Relaxed point defects in Ca3Al2Cu2S2O5 (I4/mmm)

Each is one defect in a periodic cell, named by the atoms that it adds and removes. Nearby atoms may have rearranged, and its site needn't be the most stable one. Unless it was free, the lattice is the bulk crystal's, which may come from another functional.

One Cu vacancy (Al18Ca27Cu17O45S18, charge -1), relaxed in r2SCAN:
125
Lattice="11.1223 0 0 0 11.1223 0 5.5612 5.5612 12.7978" pbc="T T T"
Ca 1.851 1.853 0.031
Ca 9.274 1.852 0.032
O 0.002 7.412 0
O 3.711 7.415 0.002
O 7.412 7.415 0.001
Ca 9.271 9.267 0
Al 3.71 3.708 1.778
Al 7.416 3.707 1.778
Al 11.123 3.711 1.779
Al 3.71 7.415 1.781
Al 7.415 7.414 1.78
Al 11.123 7.413 1.777
Al 3.71 11.121 1.779
Al 7.415 11.12 1.777
Al 11.123 11.118 1.779
O 11.123 1.853 2.026
O 1.854 3.706 2.039
O 5.563 3.703 2.048
O 9.27 3.704 2.04
O 11.125 5.563 2.029
O 11.124 9.265 2.026
O 1.854 11.124 2.039
O 5.562 11.126 2.049
O 9.27 11.123 2.041
O 3.705 1.853 2.052
O 7.419 1.853 2.052
O 3.706 5.56 2.051
O 7.419 5.56 2.051
O 1.855 7.414 2.053
O 5.562 7.414 2.059
O 9.269 7.412 2.053
O 3.705 9.269 2.054
O 7.419 9.268 2.054
Ca 1.834 1.855 3.548
Ca 5.561 1.854 3.53
Ca 9.289 1.854 3.547
Ca 9.283 5.549 3.53
Ca 1.843 5.552 3.531
Ca 5.562 5.556 3.524
Ca 1.842 9.275 3.529
Ca 5.562 9.272 3.523
Ca 9.283 9.273 3.53
S 3.704 3.707 4.903
S 7.418 3.709 4.901
S 11.122 3.702 4.871
S 3.709 7.415 4.904
S 7.415 7.413 4.906
S 11.125 7.417 4.904
S 3.707 11.119 4.902
S 7.419 11.121 4.901
S 11.122 11.121 4.87
Cu 9.363 3.615 6.392
Cu 12.885 3.613 6.393
Cu 5.559 3.698 6.392
Cu 3.682 5.532 6.394
Cu 7.447 5.532 6.395
Cu 11.127 5.524 6.382
Cu 5.561 7.409 6.405
Cu 9.282 7.41 6.402
Cu 12.969 7.411 6.403
Cu 3.685 9.29 6.392
Cu 7.448 9.291 6.394
Cu 11.128 9.3 6.386
Cu 5.561 11.136 6.391
Cu 9.364 11.219 6.392
Cu 12.885 11.218 6.39
Cu 3.668 12.974 6.404
Cu 7.458 12.977 6.403
S 5.564 5.558 7.889
S 9.273 5.556 7.891
S 12.977 5.555 7.89
S 5.566 9.268 7.886
S 9.271 9.271 7.892
S 12.976 9.273 7.891
S 5.564 12.976 7.888
S 9.271 12.977 7.918
S 12.974 12.972 7.915
Ca 11.124 11.143 9.242
Ca 11.122 14.808 9.241
Ca 7.42 7.413 9.27
Ca 11.124 7.414 9.264
Ca 14.826 7.413 9.269
Ca 7.425 11.136 9.265
Ca 14.819 11.136 9.264
Ca 7.425 14.815 9.265
Ca 14.821 14.815 9.264
O 7.417 5.558 10.743
O 11.123 5.556 10.742
O 14.829 5.558 10.742
O 5.561 7.415 10.736
O 9.272 7.415 10.745
O 12.974 7.414 10.745
O 7.417 9.271 10.741
O 11.123 9.272 10.741
O 14.829 9.271 10.741
O 5.561 11.122 10.738
O 5.561 14.828 10.743
O 9.273 11.122 10.754
O 12.973 11.121 10.754
O 7.413 12.976 10.768
O 11.123 12.976 10.764
O 14.833 12.976 10.769
O 9.272 14.829 10.754
O 12.972 14.829 10.754
Al 5.562 5.561 11.013
Al 9.269 5.562 11.015
Al 12.976 5.561 11.014
Al 5.562 9.269 11.013
Al 9.269 9.268 11.015
Al 12.976 9.267 11.015
Al 5.562 12.974 11.021
Al 9.266 12.976 11.016
Al 12.979 12.975 11.014
O 5.562 5.562 12.793
O 9.274 5.563 12.796
O 12.974 5.563 12.794
Ca 11.123 7.414 12.795
O 5.562 9.269 12.793
O 9.273 9.265 12.795
O 12.974 9.265 12.795
Ca 7.415 11.123 12.794
Ca 11.124 11.126 12.762
Ca 14.832 11.124 12.795
Ca 7.414 14.829 12.796
Ca 11.123 14.825 12.764

One Al vacancy (Al17Ca27Cu18O45S18, charge -3), loosely relaxed in r2SCAN:
125
Lattice="11.1223 0 0 0 11.1223 0 5.5612 5.5612 12.7978" pbc="T T T"
Ca 1.648 1.651 0.361
Ca 9.468 1.65 0.363
Ca 1.647 9.472 0.36
Ca 9.468 9.471 0.361
Al 3.731 3.731 1.748
Al 7.388 3.731 1.748
Al 3.73 7.39 1.747
Al 7.389 7.389 1.748
Al 11.121 3.806 1.771
Al 11.12 7.315 1.77
Al 3.806 11.121 1.77
Al 7.315 11.12 1.771
O 3.758 1.896 2.003
O 7.362 1.895 2.002
O 11.121 2.056 2.043
O 1.896 3.757 2.002
O 9.224 3.757 2.002
O 1.895 7.362 2.002
O 9.224 7.361 2.004
O 11.12 9.065 2.042
O 3.757 9.225 2.004
O 7.362 9.224 2.005
O 2.055 11.121 2.041
O 9.065 11.12 2.045
O 5.56 3.739 2.102
O 3.739 5.56 2.099
O 7.381 5.56 2.099
O 5.56 7.382 2.099
O 11.121 5.561 2.211
O 5.561 11.121 2.21
Ca 1.788 1.788 3.438
Ca 9.332 1.788 3.439
Ca 1.787 9.332 3.437
Ca 9.332 9.331 3.439
Ca 5.561 1.899 3.526
Ca 1.9 5.56 3.526
Ca 5.56 5.561 3.536
Ca 9.22 5.56 3.527
Ca 5.56 9.221 3.527
S 3.702 3.703 4.917
S 7.418 3.701 4.918
S 11.123 3.708 4.922
S 3.701 7.419 4.918
S 7.418 7.419 4.92
S 11.121 7.411 4.924
S 3.708 11.124 4.922
S 7.411 11.123 4.925
S 11.122 11.123 4.935
Cu 5.557 3.716 6.418
Cu 9.27 3.706 6.393
Cu 12.977 3.706 6.396
Cu 3.716 5.558 6.418
Cu 7.405 5.558 6.419
Cu 11.125 5.557 6.396
Cu 5.557 7.406 6.419
Cu 9.269 7.412 6.399
Cu 12.976 7.411 6.4
Cu 3.705 9.271 6.391
Cu 7.413 9.269 6.398
Cu 11.123 9.267 6.392
Cu 5.556 11.125 6.397
Cu 9.266 11.123 6.392
Cu 12.978 11.125 6.395
Cu 3.707 12.977 6.396
Cu 7.411 12.976 6.401
Cu 11.125 12.979 6.396
S 5.562 5.562 7.918
S 9.259 5.56 7.888
S 12.987 5.56 7.889
S 5.559 9.259 7.888
S 9.265 9.264 7.889
S 12.981 9.264 7.889
S 5.56 12.986 7.889
S 9.264 12.981 7.89
S 12.981 12.981 7.891
Ca 11.122 7.415 9.245
Ca 7.415 11.122 9.245
Ca 14.828 11.122 9.246
Ca 11.122 14.829 9.245
Ca 7.423 7.424 9.325
Ca 14.821 7.424 9.324
Ca 11.122 11.122 9.252
Ca 7.422 14.822 9.325
Ca 14.822 14.822 9.325
O 11.122 5.561 10.641
O 5.56 11.122 10.64
O 7.437 5.562 10.719
O 14.807 5.562 10.716
O 5.561 7.438 10.718
O 9.3 7.423 10.726
O 12.944 7.422 10.728
O 7.423 9.301 10.727
O 11.122 9.273 10.681
O 14.821 9.3 10.727
O 9.273 11.122 10.683
O 12.97 11.122 10.684
O 7.422 12.945 10.727
O 14.821 12.945 10.726
O 11.122 12.972 10.684
O 5.561 14.807 10.719
O 9.299 14.822 10.725
O 12.944 14.821 10.725
Al 5.56 5.561 11.005
Al 9.276 5.561 11.022
Al 12.968 5.561 11.021
Al 5.56 9.277 11.022
Al 9.265 9.265 11.004
Al 12.978 9.264 11.004
Al 5.56 12.967 11.022
Al 9.263 12.98 11.004
Al 12.979 12.98 11.004
O 5.558 5.562 12.747
Ca 11.121 7.459 12.714
Ca 7.46 11.122 12.713
Ca 11.122 11.123 12.745
Ca 14.783 11.121 12.713
Ca 11.121 14.784 12.711
O 9.434 5.56 12.786
O 12.814 5.558 12.786
O 5.561 9.432 12.787
O 9.365 9.364 12.77
O 12.878 9.364 12.77
O 5.559 12.809 12.786
O 9.363 12.881 12.77
O 12.881 12.882 12.771

One interstitial O atom (Al18Ca27Cu18O46S18, charge -2), relaxed in r2SCAN:
127
Lattice="11.1223 0 0 0 11.1223 0 5.5612 5.5612 12.7978" pbc="T T T"
O 3.708 0.118 0.005
O 3.709 3.594 0.005
Ca 1.873 5.604 0.169
Ca 5.538 5.611 0.171
Ca 1.88 9.226 0.169
Ca 5.533 9.219 0.173
O 9.271 7.416 0.476
Al 7.801 7.414 1.567
Al 10.742 7.414 1.568
Al 7.421 3.684 1.746
Al 11.113 3.682 1.745
Al 7.42 11.147 1.746
Al 11.115 11.148 1.745
Al 3.706 3.681 1.785
Al 3.704 7.417 1.809
Al 3.707 11.151 1.785
O 7.477 5.562 1.92
O 11.058 5.56 1.919
O 7.478 9.268 1.916
O 11.058 9.27 1.915
O 9.267 3.648 2.023
O 1.836 3.728 2.043
O 5.576 3.731 2.045
O 3.706 5.52 1.989
O 3.705 9.312 1.991
O 1.836 11.105 2.043
O 5.576 11.101 2.047
O 9.267 11.182 2.019
O 3.709 1.855 2.14
O 7.387 1.854 2.118
O 11.145 1.854 2.118
O 1.937 7.412 2.186
O 5.471 7.413 2.184
O 9.269 7.415 2.788
Ca 1.845 1.856 3.528
Ca 5.568 1.856 3.531
Ca 9.266 1.855 3.514
Ca 1.806 5.612 3.501
Ca 5.607 5.615 3.503
Ca 1.805 9.217 3.497
Ca 5.607 9.214 3.5
Ca 9.266 5.463 3.593
Ca 9.267 9.367 3.592
S 3.704 3.73 4.88
S 7.4 3.711 4.902
S 11.133 3.712 4.899
S 3.703 11.102 4.876
S 7.401 11.122 4.899
S 11.131 11.12 4.895
S 3.707 7.415 4.964
S 7.364 7.418 5.036
S 11.175 7.416 5.037
Cu 5.541 3.713 6.386
Cu 9.271 3.705 6.381
Cu 12.986 3.714 6.387
Cu 7.406 5.538 6.434
Cu 11.132 5.539 6.436
Cu 3.709 5.553 6.411
Cu 9.271 7.414 6.386
Cu 3.708 9.278 6.404
Cu 7.406 9.3 6.433
Cu 11.133 9.298 6.434
Cu 5.54 11.118 6.381
Cu 9.271 11.126 6.379
Cu 12.985 11.118 6.381
Cu 3.701 12.975 6.365
Cu 7.402 12.976 6.408
Cu 11.133 12.975 6.402
Cu 5.546 7.417 6.454
Cu 12.997 7.416 6.453
S 5.549 12.977 7.849
S 9.268 12.975 7.836
S 5.549 5.531 7.927
S 9.268 5.543 7.902
S 12.989 5.532 7.928
S 5.547 9.301 7.927
S 9.268 9.288 7.901
S 12.99 9.299 7.927
S 12.982 12.976 7.851
Ca 7.433 7.414 9.226
Ca 11.102 7.414 9.226
Ca 14.829 7.414 9.234
Ca 7.414 11.113 9.28
Ca 11.118 11.113 9.28
Ca 14.83 11.141 9.268
Ca 7.417 14.842 9.28
Ca 11.116 14.841 9.28
Ca 14.83 14.814 9.275
O 7.448 12.977 10.532
O 11.086 12.977 10.532
O 5.568 7.415 10.64
O 12.966 7.416 10.64
O 14.828 12.975 10.615
O 7.423 5.593 10.725
O 11.112 5.591 10.721
O 9.268 7.415 10.696
O 7.423 9.239 10.721
O 11.111 9.24 10.72
O 14.828 9.245 10.746
O 14.828 5.588 10.75
O 5.548 11.104 10.783
O 9.266 11.104 10.773
O 12.987 11.106 10.779
O 5.552 14.847 10.785
O 9.266 14.848 10.774
O 12.983 14.847 10.782
Al 5.589 5.583 10.979
Al 9.268 5.558 11.026
Al 12.945 5.583 10.98
Al 5.589 9.248 10.98
Al 12.945 9.249 10.981
Al 9.267 9.272 11.027
Al 9.267 12.976 11.002
Al 5.602 12.976 11.061
Al 12.932 12.976 11.061
Ca 7.43 7.419 12.708
Ca 11.107 7.417 12.703
Ca 14.827 7.415 12.725
Ca 14.826 10.868 12.653
Ca 14.828 15.087 12.655
O 5.556 5.696 12.762
O 12.976 5.695 12.764
O 5.551 9.134 12.763
O 12.98 9.135 12.763
O 6.096 12.978 12.764
O 9.264 12.973 12.796
O 12.445 12.978 12.765

One interstitial S atom (Al18Ca27Cu18O45S19, charge -2), loosely relaxed in r2SCAN:
127
Lattice="11.1223 0 0 0 11.1223 0 5.5612 5.5612 12.7978" pbc="T T T"
O 3.71 3.711 -0.001
O 7.647 3.708 0.002
O 10.881 3.707 0.005
O 3.708 10.886 0.003
Ca 9.266 1.807 0.08
Ca 9.267 5.607 0.091
Ca 1.809 9.265 0.08
Ca 5.604 9.265 0.087
Al 3.707 3.707 1.735
Al 7.456 3.707 1.759
Al 11.079 3.707 1.76
Al 7.395 7.397 1.77
Al 11.139 7.399 1.769
Al 3.707 7.452 1.754
Al 3.707 11.081 1.759
Al 7.399 11.137 1.77
Al 11.136 11.135 1.77
O 3.706 1.839 1.97
O 7.42 1.867 1.964
O 11.117 1.865 1.97
O 1.837 3.705 1.969
O 5.575 3.705 1.972
O 7.418 5.546 1.961
O 11.119 5.548 1.966
O 3.706 5.573 1.973
O 1.868 7.418 1.957
O 5.544 7.417 1.956
O 9.268 7.39 1.98
O 7.388 9.268 1.984
O 11.148 9.268 1.99
O 1.866 11.118 1.968
O 5.547 11.119 1.968
O 9.267 11.145 1.992
O 9.267 3.71 2.201
O 3.708 9.267 2.191
Ca 9.265 9.263 3.326
Ca 5.547 1.869 3.45
Ca 1.868 5.548 3.449
Ca 5.546 5.547 3.448
Ca 9.267 1.833 3.535
Ca 1.867 1.868 3.452
Ca 9.267 5.591 3.538
Ca 1.835 9.267 3.532
Ca 5.583 9.266 3.533
S 7.265 7.273 4.634
S 11.276 7.279 4.646
S 7.27 11.271 4.655
S 11.268 11.266 4.668
S 3.707 3.707 4.847
S 7.394 3.716 4.891
S 11.14 3.716 4.893
S 3.711 7.397 4.889
S 3.709 11.139 4.89
S 9.258 9.253 5.878
Cu 9.262 3.716 6.321
Cu 11.086 5.649 6.311
Cu 7.452 5.653 6.31
Cu 5.628 7.425 6.301
Cu 12.931 7.412 6.308
Cu 3.704 9.264 6.333
Cu 5.615 11.115 6.308
Cu 12.936 11.133 6.316
Cu 7.419 12.93 6.307
Cu 11.112 12.934 6.313
Cu 5.577 3.717 6.376
Cu 12.963 3.715 6.377
Cu 3.709 5.567 6.374
Cu 3.707 12.978 6.374
Cu 11.271 9.276 6.663
Cu 9.265 11.242 6.714
Cu 7.296 9.28 6.759
Cu 9.271 7.374 6.918
S 9.268 5.49 7.915
S 5.572 5.572 7.855
S 12.965 5.569 7.858
S 5.492 9.267 7.913
S 13.025 9.267 7.906
S 5.568 12.967 7.857
S 9.267 13.03 7.902
S 12.968 12.97 7.861
S 9.26 9.255 8.76
Ca 14.829 14.829 9.231
Ca 14.827 7.378 9.256
Ca 14.827 11.156 9.255
Ca 7.378 14.828 9.257
Ca 11.157 14.828 9.257
Ca 7.398 7.409 9.392
Ca 11.137 7.414 9.385
Ca 7.409 11.123 9.371
Ca 11.125 11.118 9.362
O 14.828 9.269 10.576
O 9.268 14.827 10.581
O 11.136 5.539 10.748
O 14.828 5.535 10.707
O 5.539 11.134 10.746
O 12.994 11.134 10.743
O 7.4 12.995 10.742
O 11.134 12.992 10.74
O 14.828 12.996 10.706
O 5.538 14.827 10.706
O 12.995 14.827 10.707
O 7.398 5.536 10.752
O 5.531 7.399 10.755
O 13.002 7.4 10.753
Al 5.545 5.545 11.02
Al 9.268 5.488 11.047
Al 12.987 5.546 11.018
O 9.266 7.331 10.988
Al 5.486 9.269 11.049
O 7.33 9.265 10.988
Al 9.267 9.263 11.02
O 11.203 9.266 10.979
Al 13.047 9.27 11.046
O 9.266 11.197 10.967
Al 5.548 12.985 11.015
Al 9.268 13.042 11.04
Al 12.986 12.985 11.014
Ca 7.438 7.438 12.77
Ca 11.098 7.438 12.765
Ca 7.439 11.098 12.762
Ca 11.099 11.098 12.757
O 13 13.001 12.78
O 16.656 13.003 12.781
O 9.268 13.198 12.794
Ca 14.826 14.822 12.757
O 13.003 16.654 12.783
O 16.652 16.652 12.784

One interstitial S atom (Al18Ca27Cu18O45S19, charge -1, atomic moments summing to 0.8 μB), loosely relaxed in r2SCAN:
127
Lattice="11.1223 0 0 0 11.1223 0 5.5612 5.5612 12.7978" pbc="T T T"
Ca 5.542 1.879 0.009
O 7.658 3.73 0.011
O 10.942 3.744 0.006
O 3.711 10.869 0.01
O 7.438 11.073 0.006
O 11.1 11.077 0
Ca 9.275 1.816 0.058
Ca 9.272 5.608 0.081
Ca 5.589 9.24 0.065
Ca 1.82 9.256 0.062
Al 3.69 3.735 1.732
Al 7.458 3.719 1.764
Al 11.092 3.721 1.771
Al 3.693 7.419 1.753
Al 7.399 7.401 1.766
Al 11.138 7.401 1.759
Al 3.704 11.08 1.758
Al 7.405 11.125 1.783
Al 11.13 11.126 1.776
O 3.702 1.852 1.924
O 5.572 3.711 1.949
O 5.543 7.41 1.946
O 7.418 1.867 1.979
O 11.116 1.862 1.978
O 1.832 3.708 2.003
O 3.697 5.572 2.043
O 7.425 5.558 2.009
O 11.11 5.564 2.03
O 1.854 7.418 2.011
O 9.272 7.404 1.994
O 7.389 9.26 2.032
O 11.142 9.262 2.022
O 1.864 11.117 1.999
O 5.545 11.123 2.001
O 9.268 11.132 2.034
O 3.704 9.247 2.142
O 9.275 3.717 2.187
Ca 5.537 1.882 3.441
Ca 5.54 5.544 3.45
Ca 9.272 9.247 3.399
Ca 1.875 1.871 3.451
Ca 9.267 1.853 3.513
Ca 1.85 5.561 3.478
Ca 9.266 5.595 3.539
Ca 1.854 9.264 3.515
Ca 5.55 9.26 3.506
S 7.244 7.286 4.699
S 7.266 11.297 4.706
S 11.271 11.273 4.735
S 11.226 7.323 4.782
S 3.709 3.693 4.855
S 7.399 3.749 4.89
S 11.139 3.748 4.9
S 3.674 7.396 4.886
S 3.707 11.132 4.879
S 9.122 9.445 6.006
Cu 11.359 9.22 6.234
Cu 9.268 3.705 6.338
Cu 7.52 5.686 6.342
Cu 5.449 7.223 6.335
Cu 7.005 9.033 6.281
Cu 5.582 11.12 6.33
Cu 7.348 13.005 6.311
Cu 11.246 13.023 6.323
Cu 12.969 3.731 6.385
Cu 5.582 3.753 6.373
Cu 3.661 5.486 6.381
Cu 11.064 5.66 6.369
Cu 13.007 7.356 6.409
Cu 3.722 9.251 6.384
Cu 13.003 11.13 6.363
Cu 9.335 11.531 6.385
Cu 3.722 12.986 6.373
Cu 9.378 7.584 7.045
S 5.568 5.545 7.901
S 12.964 5.55 7.903
S 9.265 5.555 7.895
S 5.544 9.263 7.903
S 12.937 9.267 7.873
S 5.563 12.973 7.864
S 12.991 12.976 7.888
S 9.278 13.055 7.911
S 9.314 9.187 8.695
Ca 14.834 11.135 9.249
Ca 14.83 7.383 9.27
Ca 7.418 11.101 9.276
Ca 11.136 11.117 9.312
Ca 7.389 14.823 9.265
Ca 11.154 14.822 9.276
Ca 14.835 14.819 9.254
Ca 7.382 7.407 9.396
Ca 11.18 7.403 9.434
O 14.835 9.27 10.594
O 9.268 14.813 10.615
O 14.833 5.523 10.735
O 5.56 11.124 10.721
O 12.99 11.126 10.73
O 7.406 12.967 10.708
O 14.838 12.979 10.722
O 5.552 14.816 10.727
O 12.998 14.815 10.726
O 7.405 5.537 10.755
O 11.14 5.528 10.759
O 5.527 7.397 10.784
O 13.023 7.396 10.789
O 9.273 11.156 10.825
O 11.133 12.977 10.758
O 7.349 9.252 10.92
Al 5.552 5.538 11.032
Al 12.994 5.534 11.041
O 9.275 7.335 11.031
Al 9.276 9.241 11.015
Al 5.503 9.275 11.04
O 11.201 9.253 10.995
Al 5.562 12.967 11.001
Al 9.262 13.005 11.007
Al 12.989 12.97 11.015
Al 9.271 5.489 11.061
Al 13.049 9.275 11.058
Ca 7.429 11.106 12.689
Ca 11.093 11.107 12.735
Ca 14.831 14.813 12.738
Ca 7.428 7.446 12.781
O 9.229 9.365 12.79
O 5.568 12.973 12.776
O 13.009 12.988 12.783
O 9.224 13.069 12.779

One interstitial S atom (Al18Ca27Cu18O45S19, charge -3, atomic moments summing to 0.5 μB), relaxed in r2SCAN:
127
Lattice="11.1223 0 0 0 11.1223 0 5.5612 5.5612 12.7978" pbc="T T T"
Ca 9.264 9.266 0.045
Ca 9.27 1.801 0.075
Ca 9.265 5.615 0.084
Ca 1.801 9.271 0.078
Ca 5.611 9.265 0.084
Al 3.708 3.709 1.732
Al 7.453 3.706 1.743
Al 11.081 3.709 1.743
Al 3.704 7.453 1.743
Al 3.707 11.084 1.744
Al 7.394 7.396 1.792
Al 11.144 7.397 1.785
Al 7.395 11.145 1.785
Al 11.14 11.141 1.787
O 7.415 1.877 1.945
O 11.121 1.876 1.934
O 7.415 5.537 1.929
O 11.122 5.541 1.941
O 1.876 7.416 1.945
O 5.535 7.416 1.927
O 1.875 11.123 1.938
O 5.538 11.123 1.943
O 3.706 1.842 1.966
O 1.839 3.707 1.966
O 5.573 3.707 1.974
O 3.706 5.574 1.976
O 9.271 7.395 1.952
O 7.393 9.273 1.954
O 11.145 9.269 1.965
O 9.267 11.144 1.963
O 9.267 3.709 2.184
O 3.707 9.269 2.182
Ca 9.266 9.267 3.343
Ca 1.866 1.868 3.444
Ca 5.547 1.868 3.447
Ca 1.866 5.548 3.447
Ca 5.548 5.55 3.444
Ca 9.267 1.835 3.522
Ca 9.27 5.587 3.521
Ca 1.833 9.269 3.524
Ca 5.584 9.272 3.52
S 7.298 7.302 4.517
S 11.252 7.292 4.556
S 7.291 11.255 4.559
S 11.246 11.251 4.555
S 3.707 3.707 4.844
S 7.4 3.721 4.905
S 11.136 3.714 4.906
S 3.716 7.402 4.906
S 3.71 11.136 4.906
S 9.267 9.265 5.882
Cu 9.264 3.724 6.324
Cu 7.47 5.713 6.302
Cu 11.053 5.714 6.31
Cu 5.703 7.462 6.297
Cu 12.858 7.455 6.299
Cu 3.717 9.266 6.328
Cu 5.708 11.057 6.306
Cu 12.85 11.078 6.298
Cu 7.458 12.861 6.297
Cu 11.075 12.856 6.298
Cu 5.585 3.709 6.373
Cu 12.954 3.706 6.373
Cu 3.707 5.583 6.372
Cu 3.705 12.957 6.373
Cu 11.163 9.252 6.922
Cu 9.258 11.163 6.917
Cu 9.243 7.392 6.977
Cu 7.387 9.233 6.962
S 5.565 5.565 7.85
S 12.965 5.567 7.845
S 5.569 12.964 7.842
S 12.965 12.965 7.85
S 9.276 5.477 7.949
S 5.478 9.276 7.946
S 13.054 9.268 7.932
S 9.267 13.054 7.927
S 9.264 9.264 8.76
Ca 14.828 14.829 9.231
Ca 14.829 7.371 9.252
Ca 14.828 11.167 9.254
Ca 7.371 14.83 9.251
Ca 11.165 14.829 9.255
Ca 7.385 7.387 9.381
Ca 11.145 7.391 9.377
Ca 7.39 11.144 9.376
Ca 11.142 11.142 9.376
O 14.828 9.269 10.575
O 9.269 14.828 10.577
O 14.827 5.538 10.705
O 7.395 13.002 10.748
O 14.829 12.998 10.708
O 5.538 14.828 10.701
O 12.996 14.829 10.707
O 7.394 5.532 10.763
O 11.141 5.536 10.759
O 5.53 7.395 10.767
O 13.002 7.396 10.753
O 5.534 11.143 10.758
O 13 11.141 10.758
O 11.139 13 10.759
Al 5.538 5.538 11.026
Al 9.269 5.487 11.037
Al 12.994 5.542 11.024
O 9.267 7.334 10.974
Al 5.486 9.271 11.037
O 7.332 9.268 10.972
Al 9.266 9.267 11.024
O 11.201 9.268 10.961
Al 13.047 9.268 11.034
O 9.266 11.201 10.957
Al 5.542 12.996 11.023
Al 9.266 13.047 11.033
Al 12.994 12.996 11.027
Ca 7.423 7.424 12.76
Ca 11.112 7.426 12.757
O 9.274 9.278 12.795
O 13.199 9.261 12.786
O 16.447 9.275 12.788
Ca 7.425 11.113 12.758
Ca 11.114 11.114 12.761
O 13.001 13.003 12.789
O 16.667 13.004 12.786
O 9.257 13.197 12.786
O 9.271 16.451 12.788
O 16.653 16.649 12.788
O 12.999 16.666 12.787

One interstitial Ca atom (Al18Ca28Cu18O45S18, charge +2), loosely relaxed in r2SCAN:
127
Lattice="11.1223 0 0 0 11.1223 0 5.5612 5.5612 12.7978" pbc="T T T"
Ca 1.889 1.89 0.019
Ca 5.51 1.892 0.011
Ca 9.26 1.884 0.009
O 3.698 3.701 0.007
O 7.415 3.708 0.007
O 11.109 3.702 0.008
Ca 1.891 5.513 0.007
Ca 9.262 5.521 0.004
O 3.707 7.417 0.007
O 7.595 7.596 0.008
O 10.919 7.602 0.009
Ca 1.882 9.262 0.01
Ca 5.52 9.263 0.007
O 7.6 10.921 0.007
O 10.922 10.924 0.008
O 3.7 11.11 0.008
Ca 9.261 9.262 1.16
Al 3.701 3.703 1.8
Al 7.411 3.704 1.776
Al 11.111 3.702 1.778
Al 3.702 7.412 1.777
Al 7.38 7.381 1.823
Al 11.14 7.382 1.822
Al 3.701 11.112 1.778
Al 7.381 11.141 1.822
Al 11.14 11.142 1.823
O 7.41 1.841 2.002
O 11.112 1.841 2.007
O 7.411 5.561 2.013
O 11.113 5.562 2.01
O 1.84 7.412 2.004
O 5.56 7.412 2.013
O 1.839 11.113 2.008
O 5.56 11.114 2.009
O 3.7 1.845 2.054
O 1.844 3.701 2.054
O 5.556 3.7 2.053
O 9.262 3.7 2.064
O 3.699 5.557 2.054
O 3.7 9.263 2.063
O 9.26 7.399 2.263
O 7.396 9.262 2.262
O 11.124 9.262 2.264
O 9.26 11.124 2.262
Ca 1.847 1.849 3.531
Ca 5.553 1.85 3.529
Ca 1.848 5.554 3.53
Ca 5.552 5.554 3.528
Ca 9.26 1.871 3.572
Ca 9.26 5.531 3.573
Ca 1.87 9.261 3.572
Ca 5.531 9.261 3.573
Ca 9.259 9.261 3.955
S 3.699 3.7 4.897
S 7.415 3.7 4.889
S 11.106 3.7 4.889
S 3.698 7.418 4.889
S 3.698 11.107 4.888
S 7.391 7.393 4.961
S 11.13 7.393 4.961
S 7.392 11.132 4.961
S 11.128 11.131 4.962
Cu 5.574 3.698 6.347
Cu 12.946 3.698 6.348
Cu 3.697 5.576 6.346
Cu 3.696 12.947 6.348
Cu 9.261 3.705 6.406
Cu 7.414 5.54 6.411
Cu 11.1 5.541 6.411
Cu 5.539 7.416 6.41
Cu 12.981 7.417 6.412
Cu 3.703 9.263 6.406
Cu 5.54 11.101 6.41
Cu 12.979 11.099 6.41
Cu 7.415 12.983 6.413
Cu 11.098 12.981 6.411
Cu 9.257 7.382 6.474
Cu 7.38 9.259 6.474
Cu 11.134 9.259 6.473
Cu 9.256 11.136 6.473
S 9.259 5.544 7.929
S 5.566 5.568 7.857
S 12.952 5.567 7.858
S 5.543 9.26 7.929
S 9.258 9.26 7.92
S 12.978 9.259 7.927
S 5.566 12.953 7.858
S 9.258 12.98 7.928
S 12.952 12.952 7.857
Ca 14.822 14.824 8.86
Ca 14.822 7.431 9.242
Ca 14.822 11.093 9.24
Ca 7.429 14.824 9.242
Ca 11.09 14.824 9.241
Ca 7.407 7.408 9.286
Ca 11.113 7.409 9.285
Ca 7.407 11.115 9.285
Ca 11.113 11.115 9.281
O 14.821 5.565 10.551
O 14.821 12.961 10.553
O 5.562 14.823 10.552
O 12.959 14.823 10.551
O 14.822 9.265 10.749
O 9.262 14.824 10.75
O 7.4 5.551 10.805
O 11.122 5.553 10.806
O 5.549 7.402 10.805
O 9.26 7.406 10.757
O 12.972 7.403 10.807
O 7.404 9.263 10.757
O 11.116 9.263 10.761
O 5.551 11.124 10.807
O 9.261 11.118 10.762
O 12.969 11.122 10.802
O 7.401 12.974 10.808
O 11.12 12.972 10.802
Al 5.579 5.581 10.992
Al 9.261 5.552 11.036
Al 12.942 5.582 10.992
Al 5.55 9.262 11.036
Al 9.259 9.261 11.013
Al 12.973 9.263 11.034
Al 5.579 12.945 10.992
Al 12.941 12.944 10.989
Al 9.261 12.975 11.035
Ca 14.821 14.823 11.655
Ca 11.073 11.075 12.788
